Relaxed structures: Pnma CaZrO3(001) on Amm2 KNbO3(010)

1 cell of CaZrO3(001) on 2 of KNbO3(010), with [100] along [001]; the film is strained by −0.9% and −1.1% in the plane and +0.8% along its normal. The learned potential PET-MAD placed the film on the substrate, for up to three pairs of terminations. DFT then relaxed up to 6 Å on each side of the interface, with the rest of the substrate held and the rest of the film rigid, and the same atoms of each slab alone.

The interface (14 Ca, 14 K, 14 Nb, 84 O and 14 Zr atoms), relaxed in r2SCAN+rVV10:
140
Lattice="0 5.7014 0 -7.9309 0 0 0 0 51.84" pbc="T T F"
O -5.947 1.568 6.513
O -1.982 1.568 6.513
K -7.929 0.03 7.479
K -3.964 0.03 7.479
O -3.966 3.104 7.769
O 0 3.104 7.769
Nb -5.949 2.7 7.868
Nb -1.983 2.7 7.868
O -5.948 4.515 9.098
O -1.983 4.515 9.098
O -5.949 1.567 9.301
O -1.984 1.567 9.301
O -3.967 0.091 10.639
O -0.002 0.091 10.639
Nb -5.934 5.601 10.615
Nb -1.968 5.601 10.615
K -7.928 2.858 10.664
K -3.962 2.858 10.664
O -5.948 4.355 12.031
O -1.983 4.355 12.031
O -5.948 1.504 12.056
O -1.983 1.504 12.056
Nb -5.948 2.756 13.464
Nb -1.983 2.756 13.464
O -3.965 2.938 13.464
O 0 2.938 13.464
K -3.965 5.684 13.464
K 0 5.684 13.464
O -5.948 1.504 14.872
O -1.983 1.504 14.872
O -5.948 4.355 14.898
O -1.983 4.355 14.898
O -3.965 0.087 16.306
O 0 0.087 16.306
K -3.965 2.833 16.306
K 0 2.833 16.306
Nb -5.948 5.606 16.306
Nb -1.983 5.606 16.306
O -5.948 1.504 17.739
O -1.983 1.504 17.739
O -5.948 4.355 17.714
O -1.983 4.355 17.714
Nb -5.948 2.756 19.148
Nb -1.983 2.756 19.148
O -3.965 2.938 19.148
O 0 2.938 19.148
K -3.965 5.684 19.148
K 0 5.684 19.148
O -5.936 1.491 20.545
O -1.988 1.492 20.545
O -5.929 4.348 20.597
O -1.992 4.35 20.598
O -7.922 0.062 21.941
O -3.956 0.073 22.032
K -3.982 2.833 21.964
K -0.015 2.848 21.972
Nb -6.009 5.626 21.997
Nb -2.03 5.627 22.001
O -6.02 1.522 23.372
O -1.899 1.519 23.366
O -5.998 4.373 23.445
O -1.927 4.374 23.443
O -3.962 2.884 24.652
K -0.014 0.02 24.757
Nb -5.951 2.779 24.832
Nb -2.044 2.775 24.826
K -3.98 5.623 24.784
O -7.925 2.917 25.065
O -5.756 1.379 26.107
O -2.165 1.372 26.104
O -5.683 4.013 26.446
O -2.242 4.005 26.455
O -0.002 5.398 27.302
Ca -3.977 2.64 27.508
Ca -0.016 3.01 27.501
Zr -5.98 5.694 27.723
Zr -1.959 5.692 27.725
O -3.968 0.263 28.162
O -6.434 1.749 28.773
O -1.505 1.744 28.779
O -6.276 4.662 29.458
O -1.656 4.657 29.456
O -3.97 3.068 29.798
Ca -0.004 0.305 30.412
Zr -5.947 2.857 30.468
Zr -1.993 2.856 30.471
Ca -3.969 5.422 30.513
O -0.005 2.638 31.08
O -5.487 1.159 31.586
O -2.453 1.159 31.587
O -5.503 3.994 32.165
O -2.447 4 32.161
O -0.002 5.462 32.665
Ca -3.974 2.579 33.209
Zr -5.951 0.007 33.278
Zr -1.986 0.007 33.277
Ca -7.928 3.138 33.345
O -3.971 0.252 33.888
O -6.405 1.719 34.391
O -1.533 1.72 34.39
O -6.403 4.571 34.975
O -1.532 4.57 34.973
O -3.972 3.1 35.475
Ca -7.928 0.287 36.02
Zr -5.952 2.858 36.087
Zr -1.987 2.858 36.086
Ca -3.973 5.43 36.154
O -0.003 2.615 36.699
O -5.503 1.144 37.199
O -2.443 1.148 37.201
O -5.503 3.994 37.783
O -2.447 4 37.78
O -0.002 5.462 38.283
Ca -3.974 2.579 38.827
Zr -5.951 0.007 38.896
Zr -1.986 0.007 38.895
Ca -7.928 3.138 38.963
O -3.971 0.252 39.507
O -6.405 1.719 40.009
O -1.533 1.72 40.008
O -6.435 4.546 40.566
O -1.506 4.548 40.565
O -3.969 3.091 41.106
Ca -0.004 0.312 41.589
Zr -5.952 2.897 41.733
Zr -1.985 2.897 41.731
Ca -3.97 5.409 41.735
O -0.003 2.574 42.355
O -5.602 1.03 42.689
O -2.338 1.03 42.688
O -5.582 4.057 43.367
O -2.353 4.058 43.367
Zr -5.878 0.268 44.494
Zr -2.058 0.269 44.493
O -0.002 5.433 44.539
Ca -0.004 3.074 44.591
Ca -3.967 3.13 44.806
O -3.968 5.466 45.165
O -6.01 2.019 45.324
O -1.923 2.018 45.327

The strained slab of Pnma CaZrO3(001) alone (14 Ca, 42 O and 14 Zr atoms), relaxed in r2SCAN+rVV10:
70
Lattice="0 5.7014 0 -7.9309 0 0 0 0 32" pbc="T T F"
O -5.897 3.724 6.758
O -2.046 3.725 6.757
O -0.006 0.279 6.92
Ca -0.006 2.61 7.281
O -3.972 0.303 7.536
Ca -3.97 2.664 7.498
Zr -6.026 5.475 7.588
Zr -1.917 5.475 7.588
O -6.319 1.674 8.723
O -1.628 1.676 8.721
O -6.314 4.704 9.39
O -1.629 4.704 9.39
O -3.972 3.173 9.729
Ca -0.005 0.341 10.342
Zr -5.954 2.85 10.355
Zr -1.989 2.85 10.357
Ca -3.97 5.426 10.508
O -0.006 2.658 10.975
O -5.472 1.193 11.515
O -2.47 1.194 11.515
O -5.504 4.019 12.079
O -2.448 4.025 12.076
O -0.003 5.487 12.579
Ca -3.975 2.604 13.123
Zr -5.952 0.032 13.192
Zr -1.987 0.032 13.191
Ca -7.929 3.163 13.259
O -3.972 0.277 13.803
O -6.407 1.744 14.305
O -1.534 1.745 14.304
O -6.404 4.596 14.889
O -1.533 4.596 14.888
O -3.973 3.125 15.389
Ca -7.929 0.312 15.934
Zr -5.953 2.883 16.001
Zr -1.988 2.883 16
Ca -3.975 5.456 16.069
O -0.004 2.64 16.613
O -5.504 1.169 17.114
O -2.444 1.173 17.115
O -5.504 4.019 17.698
O -2.448 4.025 17.694
O -0.003 5.487 18.197
Ca -3.975 2.604 18.741
Zr -5.952 0.032 18.81
Zr -1.987 0.032 18.809
Ca -7.929 3.163 18.878
O -3.972 0.277 19.421
O -6.407 1.744 19.923
O -1.534 1.745 19.922
O -6.436 4.571 20.48
O -1.507 4.573 20.48
O -3.97 3.117 21.02
Ca -0.005 0.337 21.503
Zr -5.953 2.922 21.648
Zr -1.986 2.922 21.646
Ca -3.971 5.434 21.649
O -0.004 2.599 22.269
O -5.604 1.055 22.604
O -2.339 1.055 22.603
O -5.583 4.082 23.281
O -2.355 4.083 23.281
Zr -5.88 0.293 24.408
Zr -2.059 0.294 24.407
Ca -0.005 3.099 24.505
O -0.003 5.458 24.453
Ca -3.969 3.155 24.72
O -3.969 5.491 25.079
O -6.011 2.045 25.238
O -1.924 2.044 25.241
